Relaxed point defects in N5Cr3Mg2 (P63/mmc)

Each is one defect in a periodic cell, named by the atoms that it adds and removes. Nearby atoms may have rearranged, and its site needn't be the most stable one. Unless it was free, the lattice is the bulk crystal's, which may come from another functional.

One N vacancy (Cr72Mg48N119), relaxed in r2SCAN:
239
Lattice="0 -9.8874 0 8.6796 14.8311 0 17.3593 29.6622 24.9521" pbc="T T T"
N 1.42 -7.459 0.007
N 0 -4.944 0
N 2.859 0 0
N 4.34 2.472 0
N 2.894 4.944 0
N 5.821 4.944 0
N 4.34 7.416 0
N 7.26 7.372 0.007
N 5.786 9.887 0
Cr 1.455 -5.755 1.233
Cr 2.899 -3.302 1.238
Cr 4.324 -0.815 1.233
Cr 5.781 1.642 1.238
Cr 2.882 1.659 1.231
Cr 4.356 4.129 1.233
Cr 5.798 6.602 1.231
Cr 8.68 6.685 1.249
Cr 7.225 9.076 1.233
Cr 8.68 11.511 1.244
Cr 1.471 -0.87 1.263
Cr 7.209 4.074 1.263
N 4.335 0.865 2.346
N 2.899 3.334 2.346
N 4.345 5.809 2.346
N 7.249 5.789 2.325
N 5.781 8.278 2.346
N 8.68 13.227 2.331
N 10.11 15.676 2.325
N 2.892 -1.61 2.356
N 5.787 3.333 2.356
N 8.68 8.273 2.367
N 7.231 10.746 2.355
N 10.129 10.746 2.355
Mg 2.896 -4.907 3.688
Mg 4.344 -2.434 3.691
Mg 2.89 0.044 3.69
Mg 5.784 0.037 3.688
Mg 4.336 2.51 3.691
Mg 7.234 2.504 3.698
Mg 5.789 4.988 3.69
Mg 8.68 4.987 3.674
Mg 7.229 7.451 3.689
Mg 10.13 7.451 3.689
Mg 8.68 9.923 3.695
Mg 10.125 12.392 3.698
N 4.338 -0.783 5.062
N 5.785 1.688 5.062
N 4.342 4.161 5.062
N 7.235 4.161 5.059
N 5.789 6.632 5.062
N 8.68 6.631 5.061
N 7.232 9.103 5.064
N 10.127 9.103 5.064
N 8.68 11.576 5.063
N 11.574 11.576 5.062
N 10.124 14.048 5.059
N 11.571 16.519 5.062
Cr 5.786 3.314 6.239
Cr 4.34 5.785 6.239
Cr 7.234 5.785 6.238
Cr 5.787 8.258 6.239
Cr 8.68 8.257 6.24
Cr 7.232 10.728 6.24
Cr 10.127 10.728 6.24
Cr 8.68 13.202 6.239
Cr 11.573 13.201 6.239
Cr 10.125 15.672 6.238
Cr 13.019 15.673 6.239
Cr 11.573 18.145 6.239
N 5.786 1.688 7.416
N 7.233 4.16 7.415
N 5.787 6.632 7.415
N 8.68 6.632 7.416
N 7.233 9.104 7.417
N 10.126 9.104 7.417
N 8.68 11.576 7.416
N 11.573 11.576 7.416
N 10.126 14.048 7.415
N 13.019 14.048 7.416
N 11.572 16.519 7.415
N 13.02 18.991 7.416
Mg 7.233 2.51 8.79
Mg 8.68 4.982 8.79
Mg 7.233 7.454 8.791
Mg 10.126 7.454 8.791
Mg 8.68 9.926 8.791
Mg 11.573 9.926 8.791
Mg 10.126 12.398 8.79
Mg 13.02 12.398 8.79
Mg 11.573 14.87 8.79
Mg 14.466 14.87 8.791
Mg 13.019 17.341 8.79
Mg 14.466 19.813 8.79
N 7.233 5.803 10.13
N 8.68 8.275 10.13
N 7.233 10.747 10.13
N 10.126 10.747 10.13
N 8.68 13.219 10.13
N 11.573 13.219 10.13
N 10.126 15.69 10.13
N 13.019 15.69 10.13
N 11.573 18.162 10.13
N 14.466 18.162 10.13
N 13.02 20.634 10.13
N 14.466 23.106 10.13
Cr 8.68 6.592 11.242
Cr 10.126 9.064 11.242
Cr 8.68 11.536 11.242
Cr 11.573 11.535 11.242
Cr 10.126 14.007 11.242
Cr 13.019 14.007 11.242
Cr 11.573 16.479 11.242
Cr 14.466 16.479 11.242
Cr 13.02 18.951 11.242
Cr 15.913 18.951 11.242
Cr 14.466 21.423 11.242
Cr 15.913 23.895 11.242
N 8.68 9.887 12.476
N 10.126 12.359 12.476
N 8.68 14.831 12.476
N 11.573 14.831 12.476
N 10.126 17.303 12.476
N 13.019 17.303 12.476
N 11.573 19.775 12.476
N 14.466 19.775 12.476
N 13.019 22.247 12.476
N 15.913 22.247 12.476
N 14.466 24.719 12.476
N 15.913 27.19 12.476
Cr 10.126 10.711 13.71
Cr 11.573 13.183 13.71
Cr 10.126 15.655 13.71
Cr 13.019 15.655 13.71
Cr 11.573 18.127 13.71
Cr 14.466 18.127 13.71
Cr 13.02 20.599 13.71
Cr 15.913 20.599 13.71
Cr 14.466 23.07 13.71
Cr 17.359 23.07 13.71
Cr 15.913 25.542 13.71
Cr 17.359 28.014 13.71
N 11.573 11.5 14.822
N 13.019 13.972 14.822
N 11.573 16.444 14.822
N 14.466 16.444 14.822
N 13.02 18.916 14.822
N 15.913 18.916 14.822
N 14.466 21.387 14.822
N 17.359 21.387 14.822
N 15.913 23.859 14.822
N 18.806 23.859 14.822
N 17.359 26.331 14.822
N 18.806 28.803 14.822
Mg 11.573 14.793 16.162
Mg 13.02 17.265 16.162
Mg 11.573 19.736 16.161
Mg 14.466 19.736 16.162
Mg 13.019 22.208 16.162
Mg 15.913 22.208 16.162
Mg 14.466 24.68 16.161
Mg 17.359 24.68 16.161
Mg 15.913 27.152 16.161
Mg 18.806 27.152 16.161
Mg 17.359 29.624 16.162
Mg 18.806 32.096 16.162
N 13.019 15.614 17.536
N 14.467 18.087 17.537
N 13.02 20.558 17.536
N 15.913 20.558 17.537
N 14.466 23.03 17.536
N 17.359 23.03 17.536
N 15.913 25.502 17.535
N 18.806 25.502 17.535
N 17.359 27.974 17.536
N 20.252 27.974 17.537
N 18.806 30.446 17.537
N 20.253 32.917 17.536
Cr 13.019 13.99 18.713
Cr 14.466 16.461 18.713
Cr 13.02 18.933 18.713
Cr 15.914 18.934 18.714
Cr 14.466 21.405 18.713
Cr 17.359 21.404 18.713
Cr 15.912 23.877 18.712
Cr 18.807 23.877 18.712
Cr 17.359 26.349 18.712
Cr 20.252 26.348 18.713
Cr 18.805 28.821 18.714
Cr 20.253 31.292 18.713
N 14.468 18.087 19.891
N 15.915 20.558 19.893
N 14.465 23.03 19.89
N 17.359 23.03 19.889
N 15.912 25.503 19.888
N 18.807 25.503 19.888
N 17.359 27.975 19.891
N 20.25 27.974 19.891
N 18.804 30.445 19.893
N 21.697 30.445 19.89
N 20.254 32.918 19.89
N 21.701 35.389 19.89
Mg 15.914 22.214 21.254
Mg 17.359 24.683 21.257
Mg 15.909 27.155 21.263
Mg 18.81 27.155 21.263
Mg 17.359 29.619 21.278
Mg 20.249 29.618 21.262
Mg 18.805 32.102 21.254
Mg 21.703 32.096 21.261
Mg 20.255 34.569 21.264
Mg 23.149 34.562 21.262
Mg 21.695 37.04 21.261
Mg 23.143 39.513 21.264
N 15.929 18.93 22.627
N 17.359 21.379 22.621
N 15.91 23.86 22.597
N 18.808 23.86 22.597
N 17.359 26.333 22.585
N 20.258 26.328 22.606
N 18.79 28.817 22.627
N 21.694 28.797 22.606
N 20.252 31.273 22.596
N 23.14 31.272 22.606
N 21.704 33.741 22.606
N 23.147 36.216 22.596
Cr 17.359 23.095 23.708
Cr 18.814 25.53 23.719
Cr 17.359 27.921 23.703
Cr 20.241 28.004 23.721
Cr 18.83 30.532 23.69
Cr 21.683 30.477 23.719
Cr 23.157 32.947 23.721
Cr 20.258 32.964 23.714
Cr 21.715 35.421 23.719
Cr 24.568 35.476 23.69
Cr 23.14 37.908 23.714
Cr 24.584 40.361 23.719
N 18.779 27.234 24.945
N 24.619 42.065 24.945
